Relaxed point defects in Ba6Ga2O9 (I4/m)

Each is one defect in a periodic cell, named by the atoms that it adds and removes. Nearby atoms may have rearranged, and its site needn't be the most stable one. Unless it was free, the lattice is the bulk crystal's, which may come from another functional.

One interstitial Ga atom (Ba24Ga9O36, charge +2, atomic moments summing to 0.7 μB), loosely relaxed in r2SCAN:
69
Lattice="-7.2532 -7.2532 0 7.2532 -7.2532 0 0 0 11.6417" pbc="T T T"
Ba 4.951 -8.485 0.044
O -7.233 -7.241 0.105
Ba -4.923 -6.046 0.051
O -1.354 -10.192 1.57
O -4.393 -8.613 1.675
O 2.537 -8.211 1.722
O -2.616 -6.329 1.654
O 4.422 -6.062 1.654
O 1.26 -4.525 1.697
O -1.161 -2.927 1.706
O 1.466 -11.109 1.923
Ba -0.098 -7.048 2.682
Ga -0.243 -10.857 2.83
Ba 0 -0.104 2.804
Ga 2.098 -9.57 2.884
Ga -3.569 -7.46 2.855
Ga 3.662 -7.128 2.941
Ga 0.122 -3.655 2.865
Ba 3.579 -3.681 2.975
Ba -3.021 -4.276 3.135
O 0.54 -9.422 3.904
O -4.778 -6.46 3.879
O -0.777 -12.113 4.012
O 4.91 -8.013 3.994
O 0.874 -2.431 4.025
O -2.401 -8.135 4.124
O 2.451 -6.421 4.136
O -0.713 -4.865 4.075
Ba 1.384 -12.11 5.71
Ba -4.79 -8.575 5.765
Ba 4.857 -5.956 5.824
O -3.535 -3.716 5.81
Ba -1.269 -2.427 5.775
O -3.593 -10.892 5.869
Ba -1.306 -9.706 5.889
Ba 2.527 -8.576 5.887
Ba 1.343 -4.823 5.862
Ba -2.368 -6.041 5.958
O -0.703 -12.188 7.449
O -4.812 -6.443 7.445
O 0.908 -9.759 7.525
O 4.831 -8.113 7.484
O 0.829 -2.401 7.486
O -2.43 -8.091 7.628
O 2.418 -6.502 7.565
O -0.807 -4.834 7.591
Ga 0.05 -10.993 8.646
Ba -3.648 -10.841 8.59
Ba -3.597 -3.645 8.587
Ba 0.029 -7.269 8.748
Ga 3.674 -7.3 8.702
Ga -3.692 -7.224 8.716
Ga 0.024 -3.571 8.691
Ba -7.208 -7.294 8.798
O -1.167 -10.13 9.782
O 4.466 -6.055 9.825
O 1.239 -4.396 9.846
O 1.193 -11.81 9.892
O 2.91 -8.511 9.905
O -4.546 -8.386 9.887
O -2.929 -5.991 9.896
O -1.168 -2.74 9.873
Ba 1.11 -9.566 11.351
O -0.005 -7.251 11.412
Ba -1.159 -4.952 11.448
Ba -1.241 -12.247 11.5
Ba -2.345 -8.48 11.5
Ba 2.329 -6.058 11.519
Ba 1.19 -2.339 11.611

O in place of one Ba atom (Ba23Ga8O37, charge -2), loosely relaxed in r2SCAN:
68
Lattice="-7.2532 -7.2532 0 7.2532 -7.2532 0 0 0 11.6417" pbc="T T T"
Ba -1.202 -12.241 0.23
Ba 4.971 -8.442 0.234
Ba -4.994 -6.076 0.231
Ba 1.176 -2.275 0.236
O 7.24 -7.257 1.031
O -1.111 -9.944 1.681
O 2.667 -8.353 1.682
O -2.697 -6.154 1.682
O 1.084 -4.579 1.682
O 1.326 -11.471 1.797
O -4.222 -8.591 1.797
O 4.199 -5.92 1.796
O -1.348 -3.045 1.795
Ba -0.008 -7.258 2.794
Ga 0.022 -10.743 2.93
Ga -3.492 -7.289 2.931
Ga 3.47 -7.223 2.93
Ga -0.047 -3.776 2.93
Ba -3.634 -3.641 3.094
Ba 3.617 -3.63 3.079
O -0.965 -11.779 4.116
O 4.509 -8.209 4.113
O -4.532 -6.305 4.115
O 0.943 -2.739 4.112
O 0.842 -9.58 4.154
O -2.335 -8.117 4.155
O 2.312 -6.4 4.157
O -0.874 -4.932 4.156
Ba 1.305 -12.104 5.681
Ba -4.862 -8.566 5.68
Ba 4.84 -5.951 5.681
Ba -1.324 -2.414 5.675
O 3.617 -10.883 5.927
Ba -1.295 -9.696 5.91
Ba 2.428 -8.546 5.905
Ba -2.454 -5.971 5.91
Ba 1.267 -4.82 5.91
O 3.614 -3.633 5.921
O -0.761 -12.144 7.493
O 4.874 -8.01 7.492
O -4.897 -6.508 7.495
O 0.738 -2.376 7.492
O 0.805 -9.699 7.665
O -2.449 -8.072 7.668
O 2.422 -6.449 7.665
O -0.823 -4.827 7.672
Ba 3.615 -10.884 8.685
Ba 7.241 -7.26 8.685
Ba 3.617 -3.628 8.688
Ga -0.002 -10.988 8.769
Ga -3.741 -7.267 8.771
Ba -0.009 -7.265 8.813
Ga 3.716 -7.252 8.767
Ga -0.017 -3.533 8.77
O 1.237 -11.751 9.946
O -1.247 -10.222 9.938
O -4.505 -8.508 9.945
O 2.954 -8.496 9.939
O -2.977 -6.021 9.94
O 4.479 -6.009 9.94
O 1.229 -4.292 9.942
O -1.26 -2.768 9.943
O 7.241 -7.26 11.183
O -0.013 -7.26 11.453
Ba 1.189 -9.578 11.567
Ba -2.333 -8.458 11.567
Ba 2.308 -6.061 11.567
Ba -1.211 -4.94 11.566

O in place of one Ba atom (Ba23Ga8O37, charge -4), loosely relaxed in r2SCAN:
68
Lattice="-7.2532 -7.2532 0 7.2532 -7.2532 0 0 0 11.6417" pbc="T T T"
Ba 4.886 -8.373 0.067
Ba 2.29 -6.168 0.085
Ba -4.885 -6.078 0.067
Ba -1.257 -4.876 0.079
O 0.015 -0.034 0.132
O -0.102 -7.061 0.197
O -4.302 -8.495 1.643
O 1.314 -4.302 1.689
O 4.459 -5.921 1.772
O -1.199 -2.769 1.835
O 1.076 -11.888 1.924
O -1.333 -10.05 1.886
O 2.831 -8.323 1.886
O -2.89 -5.921 1.887
Ba -0.027 -14.418 2.841
Ba 0.056 -7.443 2.776
Ba 3.409 -10.743 2.893
Ga -3.606 -7.303 2.908
Ga 0.07 -3.623 2.915
Ga -0.076 -10.87 2.968
Ga 3.673 -7.101 2.99
Ba -3.585 -10.822 3.056
O -0.615 -4.938 4.042
O 0.833 -9.688 4.118
O -2.454 -8.123 4.146
O -4.904 -6.607 4.078
O 0.858 -2.427 4.131
O -0.895 -12.028 4.185
O 4.903 -7.881 4.16
O 2.42 -6.358 4.163
O 3.686 -10.764 5.56
Ba 1.372 -12.049 5.742
Ba -2.416 -5.875 5.71
Ba 2.475 -8.528 5.822
Ba -1.282 -2.362 5.811
Ba -4.803 -8.543 5.874
Ba 1.249 -4.829 5.9
O 3.561 -3.598 5.893
Ba 4.858 -5.869 5.963
Ba -1.313 -9.682 6.133
O -0.447 -12.428 7.422
O 4.883 -8.055 7.547
O -4.647 -6.414 7.451
O -1.085 -4.528 7.479
O 1.072 -9.893 7.56
O -2.088 -7.654 7.57
O 2.487 -6.423 7.611
O 0.844 -2.469 7.648
O -1.742 -10.324 8.632
Ba 3.452 -10.853 8.733
Ga -3.455 -7.119 8.719
Ba 3.231 -3.763 8.657
Ga 0.018 -10.97 8.819
Ga 3.747 -7.231 8.77
Ga -0.171 -3.606 8.782
Ba -7.094 -7.224 8.856
Ba 0.345 -7.724 9.12
O 1.139 -12.2 9.769
O -4.34 -8.381 9.829
O 2.917 -8.442 9.876
O 4.465 -6.007 9.981
O -2.876 -5.881 9.995
O 0.964 -4.536 9.969
O -1.242 -2.706 10.005
O 0.001 -9.854 10.452
Ba -2.024 -8.647 11.441
Ba -0.937 -12.002 11.618
Ba 1.237 -2.284 11.607

O in place of one Ba atom (Ba23Ga8O37, charge -3, atomic moments summing to 0.9 μB), loosely relaxed in r2SCAN:
68
Lattice="-7.2532 -7.2532 0 7.2532 -7.2532 0 0 0 11.6417" pbc="T T T"
Ba -0.992 -12.03 0.013
Ba 4.878 -8.434 0.009
Ba -4.908 -6.056 0.029
Ba 2.337 -6.177 0.066
Ba -1.264 -4.86 0.059
O 0.007 -0.05 0.053
O -0.057 -7.001 0.152
O -4.352 -8.454 1.69
O 1.312 -4.349 1.723
O 2.848 -8.384 1.846
O 4.493 -5.975 1.782
O -2.908 -5.904 1.825
O -1.174 -2.769 1.793
O 1.132 -11.866 1.874
O -1.31 -10.059 1.897
Ba 0.103 -7.422 2.742
Ba 0.004 -14.462 2.81
Ga -0.022 -10.888 2.938
Ba 3.452 -10.784 2.928
Ga -3.609 -7.243 2.913
Ga 0.051 -3.628 2.91
Ba -3.599 -10.829 3.004
Ga 3.696 -7.185 2.965
O 0.865 -9.707 4.115
O -2.413 -8.057 4.114
O 4.912 -7.991 4.137
O -4.872 -6.53 4.117
O 2.457 -6.419 4.147
O -0.692 -4.903 4.057
O 0.846 -2.43 4.124
O -0.824 -12.059 4.166
Ba 1.312 -12.061 5.835
O -3.627 -10.837 5.827
O 3.642 -10.835 5.755
Ba -2.406 -5.929 5.794
Ba 1.302 -4.816 5.814
Ba -1.278 -2.431 5.826
Ba -1.275 -9.67 5.925
Ba -4.812 -8.547 5.853
Ba 2.463 -8.538 5.853
Ba 4.842 -5.909 5.854
O -0.762 -12.06 7.485
O 0.872 -9.743 7.549
O 4.927 -8.024 7.5
O -4.721 -6.438 7.48
O -0.837 -4.78 7.493
O -2.254 -7.95 7.615
O 2.527 -6.385 7.575
O 0.837 -2.446 7.599
Ba 3.392 -3.759 8.606
Ba 3.419 -10.857 8.738
Ga 3.753 -7.251 8.73
Ga -3.549 -7.197 8.738
Ga -0.071 -3.641 8.741
Ga -0.026 -10.86 8.849
Ba 0.046 -14.426 8.859
Ba 0.269 -7.356 8.979
O 1.113 -12.075 9.731
O -1.763 -10.469 9.688
O 2.873 -8.464 9.791
O -4.423 -8.394 9.879
O -2.86 -5.935 9.936
O 1.117 -4.503 9.926
O -1.243 -2.79 9.908
O 4.537 -6.125 9.974
O 0.084 -9.586 10.369
Ba -2.07 -8.552 11.519
Ba 1.247 -2.312 11.613

O in place of one Ga atom (Ba24Ga7O37, charge +1), loosely relaxed in r2SCAN:
68
Lattice="-7.2532 -7.2532 0 7.2532 -7.2532 0 0 0 11.6417" pbc="T T T"
Ba 2.316 -6.029 0.032
O 0.012 -14.438 0.051
Ba 1.124 -9.538 0.101
Ba 1.201 -2.302 0.06
O -1.27 -9.942 1.507
O 2.877 -8.554 1.729
O -4.35 -8.491 1.7
O -2.805 -6.008 1.716
O -1.156 -2.757 1.7
O 4.427 -6.074 1.808
O 1.236 -4.431 1.795
O 1.145 -11.629 2.064
Ba -0.119 -7.112 2.738
O 0.268 -10.93 2.916
Ga -3.604 -7.258 2.88
Ga 3.574 -7.308 2.94
Ba 7.127 -7.24 2.869
Ga 0.027 -3.565 2.913
Ba -3.414 -10.866 2.961
Ba -3.395 -3.603 3.06
O 0.983 -10.048 3.739
O -4.838 -6.458 4.021
O 4.766 -8.108 4.149
O -2.357 -8.04 4.066
O 2.239 -6.632 4.072
O -0.865 -4.764 4.057
O 0.752 -2.339 4.108
O -0.916 -12.238 4.3
Ba 1.304 -12.133 5.784
O -3.597 -10.884 5.818
Ba -1.305 -9.735 5.773
Ba -4.814 -8.556 5.773
Ba 1.312 -4.822 5.756
O -3.622 -3.634 5.833
Ba 2.458 -8.578 5.871
Ba 4.791 -5.994 5.947
Ba -2.417 -5.948 5.858
Ba -1.288 -2.432 5.896
O 0.792 -9.718 7.502
O -4.853 -6.431 7.509
O 2.379 -6.449 7.542
O -0.742 -4.86 7.544
O -0.757 -12.173 7.59
O -2.449 -8.1 7.55
O 4.73 -8.121 7.604
O 0.86 -2.418 7.563
Ba -3.67 -10.832 8.639
Ba 3.585 -10.829 8.649
Ga 0.002 -10.905 8.733
Ga -3.655 -7.228 8.691
Ga 0.034 -3.63 8.728
Ba 0.015 -7.279 8.808
Ga 3.557 -7.242 8.772
Ba 0.032 -0.034 8.839
O -1.242 -10.078 9.851
O -4.529 -8.351 9.906
O 2.716 -8.433 9.938
O -2.855 -6.002 9.865
O 4.39 -6.024 9.914
O 1.232 -4.397 9.943
O -1.21 -2.796 9.861
O 1.209 -11.641 9.982
Ba -2.346 -8.395 11.522
Ba -1.253 -12.16 11.618
Ba 4.917 -8.424 11.61
O -0.007 -7.2 11.608
Ba -4.921 -6.053 11.623
Ba -1.193 -4.882 11.571

O in place of one Ga atom (Ba24Ga7O37, charge -1), loosely relaxed in r2SCAN:
68
Lattice="-7.2532 -7.2532 0 7.2532 -7.2532 0 0 0 11.6417" pbc="T T T"
O -7.216 -7.226 0.018
O -0.006 -7.197 0.036
Ba 2.323 -6.041 0.027
Ba 1.032 -9.578 0.133
Ba -4.938 -6.001 0.073
Ba 1.222 -2.288 0.154
O -1.804 -10.329 1.176
O 2.823 -8.501 1.709
O -4.443 -8.313 1.714
O 4.522 -6.203 1.744
O -2.733 -5.973 1.741
O -1.204 -2.797 1.697
O 1.15 -4.49 1.803
O 1.287 -11.518 2.065
O 0.519 -10.43 2.715
Ba 0.002 -7.027 2.757
Ba -0.198 -14.291 2.881
Ga 3.609 -7.335 2.935
Ga -3.534 -7.228 2.895
Ga -0.002 -3.548 2.931
Ba -3.228 -11.107 2.976
Ba -3.454 -3.604 3.104
O 1.177 -9.925 3.921
O -2.254 -8.067 4.006
O 2.352 -6.511 4.059
O -4.677 -6.409 4.103
O -0.83 -4.755 4.12
O 0.709 -2.29 4.094
O 4.749 -8.171 4.154
O -1.006 -12.304 4.39
Ba 1.263 -12.133 5.716
Ba -1.265 -9.825 5.682
Ba -4.793 -8.578 5.732
Ba 2.456 -8.605 5.805
Ba 1.33 -4.816 5.815
Ba -2.41 -5.965 5.867
O -3.587 -3.663 5.882
Ba -1.29 -2.444 5.898
O -3.596 -10.872 5.969
Ba 4.749 -6.008 6.056
O 0.818 -9.746 7.448
O 2.218 -6.583 7.542
O -4.888 -6.479 7.487
O 4.648 -8.226 7.641
O -2.456 -8.083 7.564
O -0.747 -4.861 7.58
O 0.873 -2.434 7.556
O -0.716 -12.239 7.666
Ba 3.574 -10.828 8.629
Ga 0.054 -10.903 8.701
Ba -3.671 -10.716 8.653
Ga -3.678 -7.204 8.698
Ga 0.047 -3.634 8.746
Ba -0.047 -7.37 8.818
Ga 3.453 -7.312 8.753
Ba -7.142 -7.348 8.859
O -1.171 -9.976 9.754
O 4.27 -6.02 9.81
O -4.554 -8.345 9.903
O -2.916 -5.94 9.851
O -1.187 -2.775 9.861
O 1.237 -11.636 9.972
O 2.668 -8.467 9.988
O 1.251 -4.368 9.969
Ba -1.271 -12.212 11.391
Ba -2.395 -8.363 11.568
Ba 4.921 -8.441 11.626
Ba -1.184 -4.879 11.567

O in place of one Ga atom (Ba24Ga7O37, charge -3), loosely relaxed in r2SCAN:
68
Lattice="-7.2532 -7.2532 0 7.2532 -7.2532 0 0 0 11.6417" pbc="T T T"
Ba 4.758 -8.592 0.015
Ba 1.192 -2.374 0.014
Ba 1.138 -9.637 0.127
Ba -4.82 -6.056 0.06
O 0.029 -0.038 0.08
O 3.466 -10.919 0.327
O -1.248 -10.188 1.358
O 4.439 -6.312 1.606
O -4.38 -8.629 1.657
O -2.549 -6.34 1.747
O 1.118 -4.599 1.745
O -1.036 -2.707 1.724
O 2.34 -8.39 2.156
Ba -0.094 -0.28 2.744
Ga -3.603 -7.421 2.835
Ba -0.131 -7.165 2.932
Ba -3.317 -3.673 2.9
Ga 0.067 -3.639 2.907
Ba -3.157 -10.885 2.988
Ga 3.581 -7.246 2.959
O -4.837 -6.382 3.754
O -0.643 -12.661 3.875
O 4.757 -8.236 4.036
O -0.98 -4.705 4.012
O -2.596 -8.305 4.114
O 2.759 -6.119 4.149
O 0.802 -2.453 4.126
O -0.846 -11.332 4.434
O 0.067 -7.35 5.564
Ba 1.339 -12.175 5.704
O 3.565 -10.907 5.711
Ba -4.83 -8.606 5.763
Ba 2.405 -8.464 5.82
Ba -2.361 -6.041 5.827
Ba 4.86 -5.902 5.846
Ba 1.243 -4.892 5.777
Ba -1.389 -2.47 5.868
O -3.629 -10.851 6.049
Ba -1.253 -9.535 6.078
O -4.937 -6.482 7.491
O 0.802 -2.412 7.531
O -0.689 -12.311 7.563
O 1.02 -9.93 7.574
O -2.535 -8.063 7.643
O 4.759 -8.098 7.568
O 2.455 -6.38 7.555
O -0.936 -4.753 7.598
Ba 3.526 -3.637 8.637
Ga 0.041 -11.051 8.713
Ba 0.051 -7.251 8.669
Ga -3.76 -7.23 8.722
Ga 3.587 -7.246 8.739
Ga -0.028 -3.586 8.719
Ba 3.492 -10.86 8.799
Ba 0.015 -0.079 8.881
O -1.262 -10.155 9.681
O -4.595 -8.414 9.893
O 2.669 -8.394 9.887
O -2.941 -6.021 9.86
O 4.358 -6.032 9.904
O 1.165 -4.45 9.87
O -1.149 -2.678 9.891
O 1.092 -11.862 10.017
O -0.023 -7.26 11.388
Ba -2.281 -8.507 11.471
Ba -1.259 -12.28 11.559
Ba 2.222 -6.097 11.64
Ba -1.311 -4.897 11.573

O in place of one Ga atom (Ba24Ga7O37, charge -5), loosely relaxed in r2SCAN:
68
Lattice="-7.2532 -7.2532 0 7.2532 -7.2532 0 0 0 11.6417" pbc="T T T"
O 0.028 -7.25 0.021
Ba -1.192 -5.009 0.004
Ba -1.069 -12.174 0.103
O 1.462 -11.68 1.292
O -1.954 -10.292 1.393
O -2.798 -6.127 1.643
O -1.151 -2.812 1.617
O -4.625 -8.368 1.674
O 2.709 -8.417 1.667
O 4.568 -6.237 1.677
O 1.218 -4.435 1.687
Ga -3.649 -7.282 2.821
Ba -7.206 -7.234 2.787
Ga -0.027 -3.622 2.848
Ga 3.654 -7.324 2.867
Ba 3.152 -10.877 3.013
Ba 3.553 -3.649 2.987
Ba 0.156 -7.472 3.053
O -2.536 -8.262 3.944
O 4.724 -8.253 4.044
O 2.535 -6.35 3.98
O -0.849 -4.791 4.005
O 0.799 -2.425 4.031
O -4.736 -6.403 4.051
O 1.081 -9.73 4.168
O -0.617 -12.793 4.422
Ba -1.142 -9.723 5.615
Ba -2.339 -6.076 5.702
Ba 1.302 -12.092 5.812
Ba -4.801 -8.626 5.761
O 0.002 -7.271 5.816
Ba 4.749 -6.016 5.804
Ba 1.227 -4.942 5.793
O 3.634 -3.658 5.819
Ba -1.347 -2.482 5.752
Ba 2.397 -8.517 5.893
O -3.569 -3.686 5.943
O -2.519 -8.254 7.48
O -4.903 -6.572 7.531
O 0.785 -2.404 7.533
O -0.903 -12.129 7.592
O 0.866 -9.78 7.569
O 4.887 -8.089 7.602
O -0.897 -4.757 7.55
O 2.49 -6.349 7.692
Ba -3.536 -10.94 8.543
Ba -0.075 -7.303 8.493
Ga -3.647 -7.367 8.65
Ba -3.582 -3.696 8.553
Ga -0.008 -10.94 8.701
Ga -0.005 -3.622 8.711
Ga 3.678 -7.265 8.771
Ba 7.219 -7.254 8.787
O -2.782 -6.105 9.737
O 1.243 -11.777 9.785
O -4.41 -8.588 9.836
O -1.17 -10.072 9.866
O 2.874 -8.534 9.885
O 1.209 -4.45 9.869
O -1.215 -2.856 9.913
O 4.497 -6.09 9.968
Ba 1.148 -9.599 11.531
Ba -4.901 -6.156 11.497
O 0.012 -0.097 11.474
Ba 4.94 -8.466 11.64
Ba -2.328 -8.427 11.584
Ba 2.321 -6.089 11.629
Ba 1.196 -2.359 11.59

O in place of one Ga atom (Ba24Ga7O37, charge -2, atomic moments summing to 0.9 μB), loosely relaxed in r2SCAN:
68
Lattice="-7.2532 -7.2532 0 7.2532 -7.2532 0 0 0 11.6417" pbc="T T T"
Ba -1.263 -12.272 0.005
Ba 4.773 -8.578 0.04
Ba -4.815 -6.069 0.029
Ba 1.188 -9.642 0.099
O -7.241 -7.262 0.094
O 3.483 -10.935 0.266
O -1.205 -10.099 1.565
O 4.409 -6.236 1.639
O -4.441 -8.591 1.663
O 1.222 -4.537 1.74
O -1.021 -2.717 1.737
O -2.578 -6.334 1.757
O 2.403 -8.426 2.139
Ba -0.029 -0.321 2.745
Ga -3.633 -7.405 2.851
Ba -0.141 -7.22 2.936
Ba -3.309 -3.677 2.878
Ga 0.09 -3.663 2.9
Ba -3.49 -10.878 3.043
Ga 3.589 -7.242 2.965
O -4.878 -6.391 3.793
O -0.635 -12.617 3.9
O -0.799 -11.229 3.987
O 4.813 -8.176 4.044
O -0.955 -4.739 3.987
O -2.631 -8.304 4.12
O 0.868 -2.499 4.119
O 2.713 -6.153 4.16
O 0.046 -7.381 5.584
Ba 1.363 -12.146 5.734
O 3.553 -10.895 5.664
Ba -4.836 -8.601 5.804
Ba 2.391 -8.473 5.848
Ba -2.356 -6.049 5.815
Ba 1.212 -4.913 5.807
Ba 4.811 -5.947 5.852
Ba -1.388 -2.481 5.854
O -3.623 -10.879 5.958
Ba -1.257 -9.579 6
O -0.741 -12.207 7.491
O -4.901 -6.446 7.511
O 0.788 -2.398 7.537
O 0.991 -9.898 7.607
O -2.547 -8.135 7.602
O 4.773 -8.096 7.559
O 2.488 -6.37 7.574
O -0.964 -4.741 7.603
Ba 3.55 -3.657 8.612
Ga 0.007 -11.028 8.729
Ga -3.729 -7.263 8.713
Ba 0.032 -7.256 8.677
Ga -0.038 -3.579 8.72
Ba 3.514 -10.881 8.83
Ga 3.614 -7.252 8.755
Ba -0.013 -0.038 8.885
O -1.269 -10.178 9.787
O 1.168 -4.458 9.85
O -4.562 -8.432 9.896
O 2.691 -8.392 9.902
O -2.871 -6.097 9.87
O 4.435 -6.058 9.919
O -1.147 -2.672 9.907
O 1.054 -11.891 10.003
O -0.023 -7.286 11.428
Ba -2.282 -8.505 11.52
Ba 2.223 -6.1 11.62
Ba -1.296 -4.907 11.583
Ba 1.174 -2.37 11.614

O in place of one Ga atom (Ba24Ga7O37, charge -4, atomic moments summing to 0.9 μB), relaxed in r2SCAN:
68
Lattice="-7.2532 -7.2532 0 7.2532 -7.2532 0 0 0 11.6417" pbc="T T T"
Ba 4.917 -8.479 0.015
Ba 1.186 -2.373 0.001
Ba 1.112 -9.647 0.104
O 0.019 -7.251 0.06
O -1.737 -10.26 1.349
O 1.488 -11.778 1.472
O -4.556 -8.402 1.641
O -1.26 -2.911 1.618
O 2.786 -8.454 1.725
O 4.553 -6.17 1.666
O -2.75 -6.132 1.691
O 1.201 -4.452 1.722
Ba 0.03 -14.232 2.791
Ga -3.649 -7.311 2.825
Ga -0.04 -3.597 2.849
Ba -3.491 -10.955 2.943
Ga 3.686 -7.291 2.879
Ba 3.447 -10.99 2.963
Ba 0.031 -7.265 3.012
O -2.532 -8.268 3.96
O -4.767 -6.429 4.04
O 2.534 -6.361 3.996
O -0.869 -4.778 4.021
O 0.734 -2.348 3.996
O 1.075 -9.839 4.091
O 4.845 -8.107 4.071
O -0.798 -12.334 4.331
Ba -1.182 -9.748 5.63
Ba -4.828 -8.648 5.726
Ba -1.34 -2.484 5.75
Ba 1.302 -12.12 5.797
Ba 2.395 -8.505 5.809
O 0.014 -7.342 5.752
Ba -2.35 -6.102 5.762
Ba 1.222 -4.956 5.79
Ba 4.784 -6.003 5.865
O -3.6 -3.685 5.861
O 3.62 -3.679 5.869
O 0.935 -9.848 7.511
O -2.547 -8.264 7.497
O -4.936 -6.582 7.511
O 0.782 -2.428 7.513
O -0.818 -12.206 7.623
O 4.819 -8.162 7.603
O 2.46 -6.44 7.625
O -0.893 -4.791 7.562
Ba -0.051 -7.388 8.496
Ba -3.578 -10.901 8.571
Ba -3.617 -3.648 8.563
Ga 0.048 -10.958 8.701
Ga -3.686 -7.359 8.651
Ga -0.003 -3.636 8.707
Ga 3.623 -7.317 8.773
Ba -0.027 -0.078 8.796
O -2.824 -6.09 9.73
O -1.155 -10.049 9.793
O -4.472 -8.564 9.844
O 1.263 -11.732 9.873
O 2.802 -8.534 9.935
O 4.441 -6.104 9.927
O 1.222 -4.447 9.868
O -1.196 -2.824 9.899
Ba -4.891 -6.152 11.526
O 0.002 -0.08 11.542
Ba -1.132 -12.183 11.591
Ba -2.324 -8.436 11.552
Ba 2.3 -6.099 11.635
Ba -1.207 -5.01 11.576

Ba in place of one O atom (Ba25Ga8O35, charge +2), loosely relaxed in r2SCAN:
68
Lattice="-7.2532 -7.2532 0 7.2532 -7.2532 0 0 0 11.6417" pbc="T T T"
Ba 1.137 -2.329 0.003
Ba 1.158 -9.538 0.135
Ba -2.389 -8.516 0.141
Ba 2.327 -5.964 0.1
O -0.035 -7.239 0.192
Ba -1.175 -4.933 0.185
O 4.583 -6.067 1.643
O 1.207 -11.771 1.708
O -2.952 -5.988 1.703
O -1.239 -10.159 1.799
O 2.874 -8.495 1.794
O -4.611 -8.393 1.764
O 1.099 -4.379 1.79
O -1.288 -2.745 1.757
Ba -0.068 -7.194 2.792
Ga 3.755 -7.206 2.807
Ba 0 -0.003 2.785
Ga -0.015 -11.008 2.905
Ga -3.734 -7.209 2.886
Ba -3.658 -3.686 2.975
Ba 3.545 -3.661 2.982
Ga -0.088 -3.536 2.957
O 2.504 -6.282 3.885
O 0.793 -9.756 4.038
O -2.45 -8.027 3.98
O -0.764 -12.195 4.129
O 4.819 -8.037 4.111
O -0.9 -4.795 4.085
O -4.826 -6.38 4.155
O 0.703 -2.361 4.155
Ba 2.443 -8.423 5.252
Ba -1.381 -9.715 5.657
Ba -2.469 -6.011 5.676
O 3.576 -3.634 5.726
Ba -4.874 -8.566 5.807
Ba 4.821 -5.93 5.834
Ba 1.265 -4.82 5.786
Ba 1.274 -12.14 5.908
Ba -1.368 -2.377 5.91
O 3.555 -10.823 6.012
O -2.445 -8.156 7.445
O 2.274 -6.686 7.439
O -0.847 -12.15 7.622
O -0.744 -4.915 7.578
O 0.781 -2.418 7.554
O 4.808 -7.919 7.739
O -4.766 -6.497 7.709
Ba 2.427 -9.462 8.161
Ba -3.625 -10.803 8.636
Ga -0.196 -10.663 8.618
Ga -3.604 -7.544 8.742
Ba -2.995 -4.535 8.666
Ga 0.089 -3.648 8.748
Ba -0.008 -14.496 8.79
Ga 3.6 -6.906 8.768
Ba -0.135 -7.154 8.987
O 1.411 -11.288 9.733
O -4.468 -8.621 9.94
O 4.348 -5.727 9.912
O 1.257 -4.491 9.891
O -1.235 -2.979 9.908
O -1.355 -10.076 9.986
O -2.595 -6.496 9.987
O 2.676 -8.006 10.067
O 0 -14.501 11.477
Ba -4.974 -6.033 11.526
Ba -1.15 -12.143 11.587
Ba 4.921 -8.444 11.558

Ba in place of one O atom (Ba25Ga8O35, charge +4), relaxed in r2SCAN:
68
Lattice="-7.2532 -7.2532 0 7.2532 -7.2532 0 0 0 11.6417" pbc="T T T"
Ba 5.005 -8.387 0.014
Ba -1.17 -4.872 0.064
Ba 1.262 -2.314 0.074
Ba 1.321 -9.522 0.186
O -7.188 -7.286 0.209
Ba -1.067 -12.16 0.561
O 2.816 -8.452 1.729
O -4.378 -8.411 1.711
O -2.756 -6.006 1.687
O 4.303 -5.997 1.731
O 1.161 -4.526 1.679
O -1.175 -2.767 1.72
O 1.37 -11.607 1.802
O -0.89 -9.805 1.847
Ba -0.002 -7.196 2.774
Ba 0.08 -0.104 2.85
Ga -3.579 -7.183 2.86
Ga 3.592 -7.236 2.896
Ga -0.003 -3.653 2.864
Ba 3.504 -3.598 2.942
Ga 0.191 -10.795 3.02
Ba -3.521 -3.643 3.024
O -0.757 -12.079 3.984
O -4.783 -6.377 4.048
O 0.903 -2.471 3.989
O 4.78 -8.084 4.057
O -2.412 -7.992 4.068
O 2.386 -6.437 4.071
O -0.854 -4.794 4.062
O 0.917 -9.735 4.359
O -3.664 -10.828 5.617
Ba -1.419 -9.664 5.601
Ba -4.811 -8.513 5.648
Ba 2.61 -8.476 5.714
Ba 4.846 -5.896 5.69
Ba 1.311 -4.798 5.723
Ba -1.238 -2.407 5.726
Ba 1.366 -12.179 5.788
Ba -2.385 -5.943 5.804
O 3.602 -10.879 5.921
O 4.952 -8.048 7.433
O -1.011 -11.768 7.453
O -4.577 -6.493 7.484
O 2.461 -6.401 7.546
O -0.887 -4.568 7.541
O 0.955 -2.378 7.476
O -1.988 -8.146 7.81
Ba 3.332 -3.402 8.473
Ga 3.701 -7.339 8.58
Ba -3.237 -3.678 8.571
Ba 0.225 -9.808 8.689
Ga -3.418 -7.254 8.728
Ga 0.043 -3.43 8.695
Ba -6.914 -7.479 8.884
Ba 0.063 -6.553 8.891
Ga -1.29 -12.162 9.234
O 2.725 -8.607 9.582
O 4.717 -6.182 9.756
O 1.208 -4.36 9.829
O 0.506 -12.103 9.853
O -4.44 -8.361 9.852
O -2.696 -5.98 9.885
O -1.081 -2.621 9.903
O -1.821 -10.592 10.122
O 0.087 -7.272 11.463
Ba -2.278 -8.452 11.636
Ba -4.91 -6.033 11.627
Ba 2.391 -6.002 11.574
